Relaxed structures from a DFT study of interstitial H inside the layer in free-standing monolayer 2H-WS2

They can include metastable forms and reference structures, such as a clean host or a free molecule. Learned potentials proposed many of the starting structures, and made any amorphous part.

A slab (HS72W36, charge +2, net moment 1 μB), relaxed in r2SCAN+rVV10:
109
Lattice="19.0199 0 0 -9.5099 16.4717 0 0 0 19" pbc="T T F"
S 0.028 1.846 7.922
S 3.178 1.832 7.935
S 6.342 1.831 7.936
S 9.509 1.831 7.937
S 12.674 1.831 7.936
S 15.823 1.846 7.924
S -1.584 4.582 7.931
S 1.591 4.581 7.936
S 4.758 4.577 7.936
S 7.926 4.575 7.937
S 11.093 4.576 7.938
S 14.26 4.58 7.937
S -3.171 7.318 7.939
S 0.002 7.319 7.939
S 3.172 7.321 7.937
S 6.341 7.32 7.937
S 9.509 7.32 7.937
S 12.679 7.321 7.937
S -4.756 10.064 7.938
S -1.584 10.064 7.939
S 1.587 10.065 7.939
S 4.755 10.064 7.937
S 7.925 10.063 7.937
S 11.095 10.063 7.936
S -6.341 12.81 7.937
S -3.17 12.811 7.938
S 0.002 12.812 7.939
S 3.173 12.811 7.939
S 6.338 12.803 7.936
S 9.512 12.803 7.935
S 7.926 15.525 7.922
S -7.919 15.553 7.929
S -4.755 15.558 7.937
S -1.584 15.557 7.938
S 1.587 15.558 7.939
S 4.75 15.553 7.932
W 3.169 0.002 9.498
W 6.341 0.002 9.498
W 9.511 0.003 9.499
W 12.682 0.001 9.5
H 17.436 0.916 9.5
W 4.76 2.747 9.498
W 7.925 2.746 9.498
W 11.092 2.746 9.5
W -1.584 2.774 9.501
W 1.603 2.754 9.499
W 14.249 2.754 9.501
W -3.17 5.488 9.501
W 0.002 5.489 9.5
W 3.174 5.493 9.499
W 6.342 5.49 9.498
W 9.509 5.491 9.499
W 12.676 5.492 9.5
W -1.585 8.233 9.5
W 1.588 8.234 9.499
W 4.757 8.235 9.499
W 7.924 8.233 9.499
W 11.094 8.234 9.499
W 14.263 8.234 9.499
W -3.17 10.98 9.498
W 0.001 10.981 9.499
W 3.172 10.979 9.5
W 6.34 10.976 9.499
W 9.511 10.976 9.498
W 12.677 10.979 9.498
W -4.756 13.727 9.498
W -1.585 13.726 9.498
W 1.588 13.727 9.5
W 4.758 13.726 9.5
W 7.925 13.707 9.5
W 11.093 13.725 9.498
W -9.484 16.457 9.499
W 6.317 16.457 9.501
S 0.029 1.846 11.077
S 3.179 1.832 11.062
S 6.342 1.83 11.06
S 9.508 1.831 11.061
S 12.673 1.831 11.064
S 15.823 1.846 11.078
S -1.584 4.583 11.07
S 1.592 4.58 11.063
S 4.758 4.576 11.06
S 7.925 4.575 11.06
S 11.092 4.576 11.061
S 14.259 4.581 11.064
S -3.171 7.319 11.061
S 0.002 7.32 11.06
S 3.173 7.321 11.061
S 6.341 7.319 11.06
S 9.509 7.32 11.06
S 12.678 7.321 11.061
S -4.756 10.065 11.059
S -1.585 10.065 11.059
S 1.586 10.065 11.06
S 4.756 10.063 11.061
S 7.926 10.062 11.061
S 11.095 10.063 11.06
S -6.341 12.81 11.059
S -3.171 12.811 11.058
S 0.001 12.812 11.059
S 3.172 12.81 11.061
S 6.339 12.802 11.063
S 9.513 12.803 11.062
S 7.927 15.524 11.078
S -7.918 15.552 11.068
S -4.755 15.558 11.058
S -1.585 15.557 11.059
S 1.586 15.558 11.06
S 4.75 15.553 11.069

A slab (HS72W36, charge +1), relaxed in r2SCAN+rVV10:
109
Lattice="19.0199 0 0 -9.5099 16.4717 0 0 0 19" pbc="T T F"
S 0.03 1.847 7.922
S 3.181 1.833 7.934
S 6.345 1.831 7.934
S 9.509 1.831 7.936
S 12.672 1.832 7.936
S 15.822 1.848 7.924
S -1.584 4.585 7.931
S 1.593 4.583 7.935
S 4.76 4.578 7.935
S 7.926 4.576 7.935
S 11.093 4.577 7.937
S 14.259 4.582 7.937
S -3.17 7.321 7.938
S 0.002 7.322 7.938
S 3.173 7.323 7.935
S 6.342 7.32 7.935
S 9.51 7.32 7.936
S 12.679 7.322 7.936
S -4.754 10.065 7.936
S -1.584 10.066 7.937
S 1.586 10.066 7.937
S 4.755 10.063 7.936
S 7.926 10.061 7.935
S 11.096 10.062 7.935
S -6.338 12.809 7.936
S -3.168 12.811 7.936
S 0.002 12.811 7.937
S 3.171 12.81 7.938
S 6.338 12.801 7.936
S 9.514 12.801 7.935
S 7.926 15.523 7.923
S -7.917 15.552 7.929
S -4.752 15.557 7.936
S -1.583 15.557 7.936
S 1.585 15.557 7.938
S 4.749 15.552 7.933
W 3.172 0.001 9.498
W 6.342 0.002 9.498
W 9.51 0.002 9.5
W 12.681 0.001 9.501
H 17.437 0.916 9.498
W 4.762 2.747 9.498
W 7.926 2.747 9.499
W 11.091 2.747 9.501
W -1.583 2.775 9.501
W 1.605 2.756 9.499
W 14.248 2.755 9.502
W -3.17 5.49 9.501
W 0.003 5.491 9.5
W 3.176 5.495 9.499
W 6.343 5.491 9.499
W 9.509 5.491 9.5
W 12.676 5.495 9.501
W -4.756 8.236 9.5
W -1.584 8.236 9.5
W 1.588 8.236 9.5
W 4.757 8.235 9.5
W 7.926 8.234 9.499
W 11.094 8.235 9.5
W -6.34 10.979 9.499
W -3.169 10.981 9.499
W 0.001 10.981 9.5
W 3.172 10.979 9.5
W 6.34 10.975 9.5
W 9.512 10.974 9.499
W -7.925 13.725 9.498
W -4.754 13.726 9.498
W -1.584 13.726 9.499
W 1.586 13.726 9.501
W 4.757 13.724 9.501
W 7.926 13.706 9.5
W -9.483 16.457 9.499
W 6.317 16.457 9.501
S 0.031 1.847 11.077
S 3.181 1.832 11.063
S 6.344 1.83 11.063
S 9.508 1.831 11.064
S 12.671 1.832 11.066
S 15.823 1.847 11.078
S -1.583 4.585 11.07
S 1.594 4.582 11.064
S 4.76 4.577 11.062
S 7.926 4.576 11.063
S 11.092 4.578 11.065
S 14.259 4.583 11.066
S -3.17 7.322 11.063
S 0.002 7.322 11.063
S 3.173 7.323 11.064
S 6.342 7.32 11.063
S 9.51 7.32 11.064
S 12.678 7.323 11.065
S -4.754 10.066 11.062
S -1.584 10.066 11.063
S 1.586 10.066 11.063
S 4.755 10.063 11.064
S 7.926 10.061 11.064
S 11.097 10.063 11.064
S -6.338 12.81 11.061
S -3.169 12.811 11.062
S 0.001 12.811 11.063
S 3.171 12.81 11.064
S 6.339 12.801 11.065
S 9.514 12.801 11.063
S 7.927 15.523 11.078
S -7.916 15.552 11.068
S -4.752 15.557 11.061
S -1.584 15.557 11.062
S 1.585 15.557 11.063
S 4.749 15.552 11.07

A slab (HS72W36, net moment 1 μB), relaxed in r2SCAN+rVV10:
109
Lattice="19.0199 0 0 -9.5099 16.4717 0 0 0 19" pbc="T T F"
S 0.006 1.835 7.936
S 3.166 1.831 7.939
S 6.34 1.829 7.937
S 9.512 1.829 7.937
S 12.685 1.831 7.939
S 15.843 1.836 7.934
S -1.584 4.632 7.897
S 1.583 4.582 7.938
S 4.753 4.573 7.938
S 7.926 4.571 7.937
S 11.098 4.573 7.938
S 14.268 4.583 7.938
S -3.17 7.335 7.938
S 0.003 7.335 7.938
S 3.169 7.321 7.937
S 6.34 7.313 7.937
S 9.512 7.313 7.937
S 12.683 7.321 7.937
S -4.753 10.071 7.936
S -1.584 10.075 7.936
S 1.586 10.071 7.936
S 4.753 10.057 7.937
S 7.926 10.053 7.937
S 11.1 10.057 7.937
S -6.339 12.809 7.938
S -3.169 12.815 7.937
S 0.002 12.815 7.937
S 3.172 12.81 7.938
S 6.335 12.788 7.937
S 9.518 12.788 7.936
S -7.918 15.547 7.925
S 4.753 15.549 7.927
S 7.926 15.492 7.917
S -4.755 15.557 7.939
S -1.584 15.558 7.937
S 1.588 15.558 7.939
W 6.342 0 9.5
W 9.511 0 9.5
H 17.442 0.921 9.5
W 4.755 2.743 9.5
W 7.926 2.743 9.5
W 11.096 2.744 9.5
W 1.588 2.755 9.5
W 14.263 2.756 9.5
W -1.588 2.875 9.5
W -3.16 5.504 9.5
W -0.008 5.504 9.5
W 3.168 5.491 9.5
W 6.341 5.485 9.5
W 9.511 5.485 9.5
W 12.684 5.492 9.5
W -4.755 8.245 9.5
W -1.584 8.248 9.5
W 1.587 8.245 9.5
W 4.755 8.229 9.5
W 7.926 8.227 9.5
W 11.097 8.23 9.5
W -6.338 10.978 9.5
W -3.169 10.986 9.5
W 0.002 10.986 9.5
W 3.171 10.978 9.5
W 6.339 10.964 9.5
W 9.514 10.964 9.5
W -7.924 13.724 9.5
W -4.755 13.727 9.5
W -1.584 13.73 9.5
W 1.588 13.727 9.5
W 4.758 13.724 9.5
W 7.927 13.687 9.5
W 6.338 16.416 9.5
W 9.519 16.409 9.5
W -6.346 16.468 9.5
W 3.179 16.468 9.5
S 0.006 1.835 11.063
S 3.166 1.831 11.061
S 6.34 1.829 11.063
S 9.512 1.829 11.063
S 12.685 1.831 11.061
S 15.843 1.836 11.066
S -1.584 4.632 11.103
S 1.583 4.582 11.062
S 4.753 4.573 11.062
S 7.926 4.571 11.063
S 11.098 4.573 11.062
S 14.268 4.583 11.062
S -3.17 7.335 11.062
S 0.003 7.335 11.062
S 3.169 7.321 11.063
S 6.34 7.313 11.063
S 9.512 7.313 11.063
S 12.683 7.321 11.063
S -4.753 10.071 11.064
S -1.584 10.075 11.064
S 1.586 10.071 11.064
S 4.753 10.057 11.063
S 7.926 10.053 11.063
S 11.1 10.057 11.063
S -6.339 12.809 11.062
S -3.169 12.815 11.063
S 0.002 12.815 11.063
S 3.172 12.81 11.062
S 6.335 12.788 11.064
S 9.518 12.788 11.064
S -7.918 15.547 11.075
S 4.753 15.549 11.073
S 7.926 15.492 11.083
S -4.755 15.557 11.061
S -1.584 15.558 11.063
S 1.588 15.558 11.061

A slab (HS72W36, charge +1), relaxed in HSE06:
109
Lattice="18.9535 0 0 -9.4768 16.4142 0 0 0 19" pbc="T T F"
S 0.027 1.84 7.928
S 3.168 1.826 7.937
S 6.322 1.825 7.937
S 9.476 1.825 7.939
S 12.628 1.826 7.941
S 15.768 1.84 7.93
S -1.579 4.571 7.935
S 1.586 4.567 7.939
S 4.742 4.562 7.938
S 7.899 4.56 7.938
S 11.054 4.561 7.941
S 14.209 4.566 7.942
S -3.16 7.297 7.942
S 0.001 7.297 7.941
S 3.161 7.298 7.939
S 6.319 7.295 7.938
S 9.477 7.294 7.939
S 12.635 7.297 7.94
S -4.737 10.03 7.94
S -1.578 10.031 7.94
S 1.58 10.031 7.94
S 4.738 10.028 7.939
S 7.897 10.027 7.938
S 11.058 10.027 7.938
S -6.316 12.764 7.938
S -3.157 12.766 7.938
S 0.001 12.766 7.94
S 3.159 12.765 7.941
S 6.315 12.758 7.939
S 9.48 12.757 7.937
S -7.888 15.497 7.931
S -4.735 15.502 7.938
S -1.578 15.502 7.939
S 1.579 15.503 7.942
S 4.729 15.497 7.935
S 7.897 15.471 7.928
W 3.161 0.001 9.496
W 6.32 0.002 9.496
W 9.476 0.002 9.499
W 12.635 0.001 9.501
H 17.375 0.913 9.506
W 1.597 2.746 9.498
W 4.745 2.737 9.496
W 7.898 2.737 9.498
W 11.051 2.737 9.5
W 14.199 2.746 9.502
W -1.579 2.768 9.501
W -3.159 5.472 9.501
W 0.002 5.473 9.5
W 3.164 5.476 9.498
W 6.32 5.472 9.497
W 9.476 5.472 9.499
W 12.632 5.476 9.501
W -4.74 8.207 9.499
W -1.579 8.208 9.5
W 1.582 8.208 9.499
W 4.74 8.207 9.498
W 7.898 8.205 9.498
W 11.056 8.206 9.498
W -6.318 10.941 9.497
W -3.158 10.943 9.498
W 0.001 10.943 9.499
W 3.16 10.941 9.499
W 6.317 10.937 9.498
W 9.479 10.937 9.497
W -7.896 13.677 9.496
W -4.737 13.678 9.496
W -1.579 13.679 9.498
W 1.58 13.678 9.499
W 4.739 13.677 9.5
W 7.898 13.659 9.498
W -9.449 16.398 9.498
W 6.291 16.398 9.5
S 0.029 1.84 11.07
S 3.17 1.825 11.056
S 6.321 1.824 11.056
S 9.473 1.824 11.058
S 12.626 1.826 11.061
S 15.768 1.84 11.072
S -1.578 4.571 11.066
S 1.587 4.566 11.058
S 4.743 4.561 11.056
S 7.897 4.56 11.057
S 11.052 4.562 11.059
S 14.209 4.567 11.061
S -3.16 7.298 11.058
S 0.002 7.298 11.058
S 3.162 7.297 11.058
S 6.319 7.295 11.057
S 9.476 7.295 11.057
S 12.634 7.298 11.059
S -4.738 10.032 11.056
S -1.579 10.032 11.057
S 1.58 10.031 11.057
S 4.738 10.028 11.058
S 7.898 10.027 11.057
S 11.058 10.028 11.057
S -6.316 12.765 11.055
S -3.158 12.767 11.056
S 0 12.767 11.057
S 3.159 12.764 11.058
S 6.316 12.757 11.058
S 9.481 12.757 11.057
S -7.886 15.496 11.062
S -4.736 15.502 11.054
S -1.58 15.502 11.056
S 1.577 15.502 11.058
S 4.73 15.496 11.066
S 7.899 15.469 11.07

A slab (HS72W36, net moment 1 μB), relaxed in HSE06:
109
Lattice="18.9535 0 0 -9.4768 16.4142 0 0 0 19" pbc="T T F"
S 3.145 1.826 7.944
S 6.314 1.824 7.941
S 9.481 1.824 7.941
S 12.65 1.826 7.943
S -1.579 4.65 7.888
S 1.572 4.568 7.944
S 4.733 4.556 7.943
S 7.898 4.554 7.941
S 11.063 4.556 7.943
S 14.223 4.569 7.943
S -3.162 7.324 7.941
S 0.003 7.324 7.941
S 3.156 7.296 7.941
S 6.316 7.285 7.941
S 9.479 7.285 7.941
S 12.639 7.296 7.94
S -4.738 10.042 7.94
S -1.579 10.049 7.939
S 1.58 10.042 7.94
S 4.734 10.019 7.94
S 7.898 10.013 7.941
S 11.061 10.019 7.94
S 6.31 12.736 7.94
S 9.486 12.736 7.94
S -6.318 12.765 7.941
S -3.16 12.777 7.941
S 0.001 12.777 7.941
S 3.16 12.765 7.941
S 7.898 15.417 7.919
S -7.895 15.49 7.93
S -4.744 15.507 7.944
S -1.579 15.508 7.941
S 1.585 15.507 7.943
S 4.737 15.49 7.929
S -0.014 1.826 7.952
S 15.81 1.826 7.952
W 6.316 0.003 9.5
W 9.479 0.003 9.499
H 17.375 0.841 9.5
W 1.573 2.746 9.5
W 4.732 2.732 9.5
W 7.898 2.733 9.499
W 11.063 2.732 9.499
W 14.222 2.746 9.5
W -1.579 2.921 9.5
W -3.148 5.503 9.5
W -0.01 5.502 9.5
W 3.153 5.475 9.5
W 6.317 5.464 9.499
W 9.479 5.464 9.499
W 12.643 5.475 9.499
W -4.741 8.222 9.499
W -1.579 8.232 9.5
W 1.583 8.222 9.5
W 4.737 8.199 9.499
W 7.898 8.194 9.499
W 11.059 8.199 9.499
W -6.318 10.942 9.5
W 3.16 10.942 9.499
W 6.315 10.921 9.5
W 9.481 10.921 9.5
W -3.159 10.955 9.5
W 0.001 10.955 9.499
W 7.898 13.625 9.5
W -4.741 13.682 9.5
W -1.579 13.687 9.499
W 1.583 13.682 9.499
W 4.74 13.671 9.5
W 11.056 13.671 9.5
W 6.319 16.346 9.5
W 9.477 16.345 9.501
W -6.331 16.412 9.5
W 3.173 16.412 9.499
S -0.014 1.826 11.048
S 15.809 1.826 11.048
S 3.146 1.826 11.057
S 6.315 1.824 11.058
S 9.481 1.824 11.058
S 12.65 1.826 11.056
S 1.572 4.569 11.057
S 4.733 4.557 11.056
S 7.898 4.554 11.058
S 11.063 4.556 11.056
S 14.223 4.569 11.056
S -1.579 4.65 11.112
S -3.162 7.324 11.058
S 0.003 7.324 11.058
S 3.156 7.296 11.059
S 6.316 7.285 11.058
S 9.479 7.285 11.058
S 12.639 7.296 11.058
S -4.738 10.042 11.059
S -1.579 10.05 11.06
S 1.58 10.042 11.059
S 4.734 10.019 11.059
S 7.898 10.013 11.058
S 11.061 10.019 11.059
S 6.31 12.736 11.06
S 9.485 12.736 11.06
S -6.318 12.765 11.058
S -3.159 12.776 11.058
S 0.001 12.777 11.058
S 3.16 12.765 11.058
S 7.897 15.417 11.082
S -7.894 15.489 11.071
S -4.743 15.506 11.056
S -1.579 15.508 11.058
S 1.585 15.507 11.055
S 4.736 15.49 11.07

A slab (HS72W36, charge -1), relaxed in r2SCAN+rVV10:
109
Lattice="19.0199 0 0 -9.5099 16.4717 0 0 0 19" pbc="T T F"
S -0.001 1.841 7.943
S 3.17 1.825 7.94
S 6.338 1.827 7.938
S 9.502 1.832 7.938
S 12.66 1.835 7.937
S 15.809 1.854 7.93
S -1.584 4.602 7.912
S 1.586 4.575 7.94
S 4.754 4.574 7.938
S 7.92 4.578 7.938
S 11.089 4.581 7.938
S 14.253 4.593 7.937
S -3.171 7.324 7.94
S 0.002 7.325 7.941
S 3.169 7.324 7.937
S 6.338 7.323 7.938
S 9.507 7.326 7.938
S 12.676 7.329 7.938
S -4.749 10.068 7.934
S -1.583 10.068 7.937
S 1.586 10.068 7.935
S 4.754 10.068 7.937
S 7.927 10.07 7.938
S 11.099 10.072 7.938
S -6.33 12.807 7.938
S -3.164 12.81 7.936
S 0.001 12.812 7.937
S 3.169 12.811 7.941
S 6.343 12.812 7.941
S 9.517 12.814 7.94
S -7.869 15.526 7.88
S 4.738 15.547 7.916
S -4.745 15.553 7.938
S -1.582 15.554 7.935
S 1.585 15.56 7.94
S 7.919 15.551 7.941
W 9.503 0 9.499
W 15.756 0.027 9.5
H 17.643 0.8 9.5
W 1.591 2.748 9.5
W 4.753 2.742 9.499
W 7.919 2.748 9.499
W 11.082 2.752 9.499
W 14.24 2.761 9.499
W 17.361 2.825 9.5
W -3.155 5.49 9.499
W -0.007 5.491 9.499
W 3.174 5.494 9.499
W 6.336 5.494 9.499
W 9.507 5.494 9.499
W 12.67 5.501 9.499
W -4.756 8.245 9.499
W -1.586 8.241 9.499
W 1.587 8.242 9.499
W 4.755 8.238 9.499
W 7.921 8.24 9.499
W 11.092 8.242 9.499
W -6.328 10.98 9.499
W -3.168 10.983 9.499
W 0.005 10.98 9.499
W 3.168 10.979 9.499
W 6.341 10.978 9.499
W 9.513 10.986 9.499
W -7.907 13.736 9.5
W -4.746 13.723 9.499
W -1.584 13.728 9.499
W 1.582 13.728 9.499
W 4.754 13.734 9.499
W 7.928 13.72 9.5
W -9.378 16.396 9.501
W -6.338 16.454 9.5
W -3.161 16.465 9.499
W 3.18 16.464 9.499
S -0.002 1.842 11.057
S 3.171 1.825 11.059
S 6.338 1.827 11.06
S 9.502 1.832 11.059
S 12.66 1.836 11.061
S 15.809 1.854 11.069
S -1.584 4.602 11.087
S 1.586 4.575 11.058
S 4.754 4.574 11.06
S 7.921 4.578 11.06
S 11.089 4.581 11.06
S 14.253 4.593 11.061
S -3.171 7.324 11.058
S 0.001 7.325 11.057
S 3.169 7.324 11.062
S 6.338 7.323 11.061
S 9.507 7.326 11.06
S 12.677 7.329 11.059
S -4.749 10.068 11.063
S -1.583 10.068 11.061
S 1.586 10.068 11.063
S 4.753 10.068 11.062
S 7.927 10.07 11.061
S 11.099 10.071 11.06
S -6.33 12.807 11.061
S -3.164 12.81 11.062
S 0.001 12.812 11.061
S 3.169 12.811 11.057
S 6.343 12.812 11.059
S 9.517 12.814 11.059
S -7.867 15.525 11.12
S 4.737 15.547 11.083
S -4.744 15.553 11.061
S -1.581 15.554 11.063
S 1.585 15.56 11.058
S 7.918 15.551 11.059

A slab (HS72W36, charge -1, net moment 2 μB), relaxed in HSE06:
109
Lattice="18.9535 0 0 -9.4768 16.4142 0 0 0 19" pbc="T T F"
S 3.164 1.817 7.944
S 6.32 1.821 7.942
S 9.471 1.822 7.941
S 12.622 1.825 7.942
S 15.758 1.846 7.934
S -1.584 4.601 7.903
S 1.577 4.556 7.944
S 4.736 4.557 7.944
S 7.894 4.561 7.942
S 11.051 4.563 7.942
S 14.207 4.572 7.942
S -3.159 7.303 7.941
S 0.003 7.298 7.943
S 3.159 7.295 7.942
S 6.317 7.296 7.942
S 9.475 7.298 7.942
S 12.635 7.301 7.941
S -4.731 10.03 7.939
S -1.574 10.031 7.94
S 1.581 10.031 7.94
S 4.739 10.032 7.942
S 7.899 10.035 7.944
S 11.06 10.032 7.941
S -6.301 12.754 7.943
S -3.148 12.761 7.94
S 0.003 12.763 7.94
S 3.159 12.764 7.943
S 6.321 12.771 7.944
S 9.486 12.766 7.944
S -7.829 15.463 7.888
S -4.719 15.494 7.943
S -1.574 15.497 7.939
S 1.573 15.5 7.942
S 4.7 15.487 7.904
S 0.001 1.813 7.957
S 7.908 15.508 7.957
H 17.262 0.978 9.499
W 1.589 2.734 9.5
W 4.742 2.731 9.5
W 7.895 2.736 9.499
W 11.046 2.737 9.499
W -1.591 2.84 9.499
W 14.189 2.751 9.499
W -3.155 5.482 9.498
W -0.012 5.473 9.499
W 3.156 5.471 9.499
W 6.316 5.471 9.499
W 9.473 5.474 9.499
W 12.63 5.48 9.498
W -4.737 8.213 9.499
W -1.577 8.211 9.499
W 1.582 8.211 9.499
W 4.739 8.208 9.499
W 7.897 8.209 9.499
W 11.055 8.209 9.499
W -6.307 10.934 9.499
W -3.152 10.939 9.499
W 0.004 10.941 9.499
W 3.157 10.94 9.499
W 6.317 10.946 9.499
W 9.483 10.943 9.499
W -7.87 13.68 9.5
W -4.721 13.669 9.5
W -1.573 13.675 9.499
W 1.577 13.675 9.499
W 4.732 13.69 9.499
W 7.904 13.672 9.5
W -9.327 16.329 9.5
W -6.306 16.391 9.5
W -3.146 16.41 9.499
W -0.004 16.411 9.499
W 3.153 16.406 9.499
W 6.222 16.373 9.499
S 0 1.813 11.042
S 7.907 15.508 11.043
S 3.164 1.817 11.055
S 6.32 1.821 11.057
S 9.472 1.823 11.057
S 12.622 1.825 11.055
S 15.757 1.846 11.064
S -1.585 4.602 11.094
S 1.577 4.556 11.055
S 4.736 4.557 11.055
S 7.895 4.561 11.056
S 11.051 4.563 11.055
S 14.207 4.572 11.055
S -3.159 7.303 11.056
S 0.003 7.298 11.054
S 3.159 7.295 11.056
S 6.317 7.296 11.056
S 9.475 7.298 11.056
S 12.635 7.301 11.057
S -4.731 10.029 11.059
S -1.574 10.031 11.058
S 1.581 10.031 11.058
S 4.739 10.032 11.056
S 7.899 10.035 11.055
S 11.06 10.031 11.057
S -6.3 12.754 11.056
S -3.147 12.76 11.059
S 0.003 12.763 11.058
S 3.158 12.764 11.055
S 6.32 12.771 11.055
S 9.486 12.766 11.055
S -7.829 15.463 11.112
S -4.718 15.494 11.056
S -1.574 15.497 11.059
S 1.573 15.5 11.056
S 4.7 15.487 11.094

A slab (HS72W36, charge -1), relaxed in HSE06:
109
Lattice="18.9535 0 0 -9.4768 16.4142 0 0 0 19" pbc="T T F"
S 3.157 1.814 7.946
S 6.315 1.82 7.942
S 9.466 1.824 7.943
S 12.61 1.826 7.943
S 15.747 1.851 7.944
S -1.585 4.595 7.913
S 1.575 4.553 7.944
S 4.733 4.556 7.944
S 7.89 4.561 7.943
S 11.047 4.565 7.944
S 14.201 4.581 7.943
S -3.161 7.303 7.943
S 0.001 7.298 7.945
S 3.157 7.295 7.942
S 6.315 7.297 7.943
S 9.472 7.3 7.943
S 12.63 7.304 7.943
S -4.731 10.03 7.94
S -1.575 10.031 7.941
S 1.581 10.03 7.941
S 4.738 10.033 7.942
S 7.898 10.037 7.944
S 11.058 10.035 7.942
S -6.297 12.752 7.941
S -3.147 12.76 7.94
S 0.003 12.763 7.941
S 3.157 12.764 7.945
S 6.321 12.773 7.945
S 9.485 12.773 7.946
S -7.81 15.452 7.872
S -4.715 15.492 7.941
S -1.574 15.497 7.94
S 1.572 15.501 7.943
S 4.706 15.49 7.915
S -0.014 1.821 7.962
S 7.894 15.515 7.961
W 15.672 0.031 9.5
H 17.689 0.729 9.5
W 1.582 2.735 9.5
W 4.736 2.729 9.5
W 7.889 2.737 9.5
W 11.039 2.741 9.5
W 14.183 2.754 9.5
W 17.285 2.83 9.5
W -3.148 5.483 9.5
W -0.009 5.471 9.5
W 3.155 5.472 9.5
W 6.312 5.473 9.5
W 9.469 5.476 9.5
W 12.623 5.484 9.5
W -4.739 8.214 9.5
W -1.58 8.212 9.5
W 1.582 8.21 9.5
W 4.737 8.208 9.5
W 7.893 8.211 9.5
W 11.052 8.214 9.5
W -6.306 10.935 9.5
W -3.152 10.941 9.5
W 0.004 10.941 9.5
W 3.158 10.94 9.5
W 6.316 10.945 9.5
W 9.482 10.948 9.5
W -7.865 13.675 9.5
W -4.721 13.669 9.5
W -1.574 13.674 9.5
W 1.575 13.677 9.5
W 4.734 13.686 9.5
W 7.899 13.676 9.5
W -9.3 16.312 9.5
W -6.299 16.388 9.5
W -3.146 16.408 9.5
W -0.006 16.412 9.5
W 3.154 16.4 9.5
S -0.014 1.821 11.038
S 7.894 15.515 11.039
S 3.157 1.814 11.054
S 6.315 1.82 11.058
S 9.466 1.824 11.057
S 12.61 1.826 11.057
S 15.747 1.851 11.056
S -1.585 4.595 11.087
S 1.575 4.553 11.055
S 4.733 4.556 11.055
S 7.89 4.561 11.057
S 11.047 4.565 11.056
S 14.201 4.581 11.057
S -3.161 7.303 11.057
S 0.001 7.298 11.055
S 3.157 7.295 11.058
S 6.315 7.297 11.057
S 9.472 7.3 11.057
S 12.63 7.304 11.057
S -4.731 10.03 11.06
S -1.575 10.031 11.059
S 1.581 10.03 11.059
S 4.738 10.033 11.058
S 7.898 10.037 11.056
S 11.059 10.035 11.058
S -6.297 12.752 11.059
S -3.147 12.76 11.06
S 0.003 12.763 11.059
S 3.157 12.764 11.055
S 6.321 12.773 11.056
S 9.485 12.773 11.054
S -7.81 15.452 11.128
S -4.715 15.492 11.058
S -1.574 15.497 11.06
S 1.572 15.501 11.057
S 4.706 15.49 11.085

A slab (HS72W36, charge -1), relaxed in HSE06:
109
Lattice="18.9535 0 0 -9.4768 16.4142 0 0 0 19" pbc="T T F"
S 3.163 1.813 7.947
S 6.316 1.821 7.943
S 9.463 1.824 7.943
S 12.603 1.833 7.943
S 15.72 1.867 7.928
S 1.572 4.549 7.946
S -1.591 4.575 7.928
S 4.732 4.556 7.945
S 7.888 4.564 7.943
S 11.039 4.57 7.943
S 14.192 4.583 7.943
S -3.162 7.299 7.944
S 0 7.289 7.947
S 3.156 7.292 7.945
S 6.312 7.299 7.944
S 9.469 7.302 7.943
S 12.629 7.307 7.943
S -4.729 10.026 7.941
S -1.572 10.027 7.943
S 1.582 10.029 7.943
S 4.74 10.035 7.945
S 7.898 10.039 7.945
S 11.058 10.034 7.943
S -6.294 12.75 7.945
S -3.144 12.758 7.942
S 0.007 12.762 7.943
S 3.164 12.77 7.947
S 6.324 12.779 7.946
S 9.488 12.769 7.947
S -7.813 15.454 7.883
S -4.712 15.491 7.945
S -1.571 15.497 7.941
S 1.575 15.503 7.944
S 4.719 15.505 7.928
S -0.007 1.804 7.959
S 7.911 15.518 7.959
W 9.473 -0.002 9.5
W 12.626 0.004 9.5
W 15.728 0.015 9.5
H 17.277 0.968 9.501
W 1.585 2.727 9.5
W 4.739 2.73 9.5
W 7.888 2.739 9.5
W 11.034 2.746 9.5
W 14.163 2.766 9.5
W 17.328 2.785 9.5
W -0.013 5.462 9.5
W 3.152 5.466 9.5
W 6.31 5.472 9.5
W 9.464 5.479 9.5
W 12.616 5.486 9.5
W 15.786 5.478 9.5
W -4.739 8.211 9.5
W -1.579 8.206 9.5
W 1.58 8.208 9.5
W 4.735 8.209 9.5
W 7.893 8.214 9.5
W 11.049 8.214 9.5
W -6.305 10.931 9.5
W -3.151 10.935 9.5
W 0.006 10.939 9.5
W 3.158 10.942 9.5
W 9.482 10.945 9.5
W 6.319 10.951 9.5
W -7.863 13.678 9.5
W -4.717 13.666 9.5
W -1.569 13.675 9.5
W 1.58 13.679 9.5
W 4.74 13.695 9.5
W 7.907 13.679 9.5
W -9.301 16.313 9.5
W -6.3 16.386 9.5
W -3.142 16.41 9.5
S -0.006 1.804 11.041
S 7.911 15.518 11.041
S 3.163 1.813 11.053
S 6.316 1.821 11.057
S 9.463 1.824 11.057
S 12.603 1.833 11.057
S 15.72 1.867 11.072
S 1.572 4.549 11.054
S -1.591 4.576 11.072
S 4.732 4.556 11.055
S 7.888 4.564 11.056
S 11.039 4.57 11.057
S 14.192 4.583 11.057
S -3.162 7.299 11.056
S 0 7.289 11.053
S 3.157 7.292 11.055
S 6.312 7.299 11.055
S 9.469 7.302 11.056
S 12.629 7.307 11.057
S -4.729 10.026 11.059
S -1.572 10.027 11.057
S 1.582 10.029 11.057
S 4.74 10.035 11.055
S 7.898 10.039 11.055
S 11.058 10.034 11.057
S -6.294 12.749 11.055
S -3.144 12.758 11.058
S 0.007 12.762 11.057
S 3.164 12.77 11.053
S 6.324 12.778 11.054
S 9.488 12.768 11.053
S -7.813 15.454 11.117
S -4.712 15.491 11.055
S -1.571 15.497 11.059
S 1.575 15.503 11.056
S 4.718 15.505 11.072
